Relaxed structures: Si0.9375Sn0.0625/Si0.9375Ge0.0625 on Si(001)

Each layer is strained to the substrate's lattice, and an alloy is one quasirandom cell.

A superlattice of the two layers (Ge2Si92Sn2), relaxed in r2SCAN:
96
Lattice="7.682 0 0 0 7.682 0 0 0 33.0062" pbc="T T T"
Si 3.854 3.846 0.695
Si 7.667 3.845 0.71
Si 3.843 7.675 0.72
Si 7.678 7.676 0.735
Si 1.926 3.847 2.031
Si 5.753 3.847 2.091
Si 1.926 7.674 2.091
Si 5.754 7.674 2.1
Si 1.934 1.952 3.405
Si 1.922 5.727 3.432
Si 5.746 1.922 3.453
Si 5.757 5.758 3.479
Si 0.021 1.944 4.757
Si 3.817 1.943 4.82
Si 0.02 5.734 4.82
Si 3.816 5.735 4.829
Si 0.111 0.03 6.083
Si 3.721 0.001 6.134
Si 0.003 3.803 6.196
Si 3.838 3.836 6.244
Si 1.891 0.029 7.58
Sn 5.779 0.026 7.598
Si 1.897 3.817 7.592
Si 5.785 3.805 7.6
Si 1.805 5.765 8.896
Si 1.915 1.926 9.014
Si 5.888 5.635 9.014
Si 5.759 2.037 9.132
Si 0.024 1.944 10.436
Si 3.812 1.951 10.447
Si 0.036 5.738 10.427
Sn 3.815 5.744 10.431
Si 0.005 0.003 11.783
Si 0.038 3.839 11.832
Si 3.841 0.12 11.893
Si 3.811 3.73 11.945
Si 1.898 0.025 13.207
Si 5.789 0.025 13.198
Si 5.789 3.821 13.208
Si 1.897 3.82 13.271
Si 5.765 5.767 14.549
Si 1.889 1.907 14.623
Si 5.796 1.919 14.596
Si 1.919 5.777 14.574
Si 3.849 1.915 15.936
Si 3.849 5.769 15.928
Si 7.677 5.77 15.936
Si 7.676 1.915 15.997
Si 3.847 3.845 17.293
Si 7.679 3.856 17.318
Si 3.849 7.68 17.308
Si 7.676 7.669 17.333
Si 1.928 3.849 18.662
Si 5.756 3.849 18.678
Si 1.928 7.676 18.677
Si 5.756 7.676 18.69
Si 1.926 1.928 20.026
Si 5.758 1.924 20.04
Si 1.928 5.755 20.041
Si 5.756 5.759 20.055
Si 0.006 1.927 21.39
Si 3.836 1.927 21.405
Si 0.006 5.756 21.405
Si 3.836 5.756 21.417
Si 0.025 0.007 22.748
Si 3.816 0.003 22.762
Si 0.002 3.834 22.771
Si 3.84 3.839 22.785
Si 1.915 0.006 24.141
Ge 5.767 0.006 24.143
Si 1.916 3.836 24.143
Si 5.767 3.835 24.144
Si 1.919 1.922 25.517
Si 5.763 1.946 25.54
Si 5.786 5.737 25.517
Si 1.896 5.761 25.494
Si 0.006 1.926 26.891
Si 3.835 1.926 26.893
Si 0.006 5.756 26.89
Ge 3.836 5.756 26.892
Si 0.002 0.001 28.249
Si 3.838 0.025 28.273
Si 0.007 3.84 28.263
Si 3.834 3.816 28.286
Si 1.915 0.005 29.629
Si 5.767 0.005 29.617
Si 1.915 3.835 29.644
Si 5.767 3.835 29.629
Si 1.913 1.916 31.008
Si 5.768 1.914 30.993
Si 1.917 5.765 30.994
Si 5.764 5.767 30.979
Si 3.847 5.768 32.344
Si 3.847 1.913 32.356
Si 7.675 1.913 32.372
Si 7.675 5.767 32.356
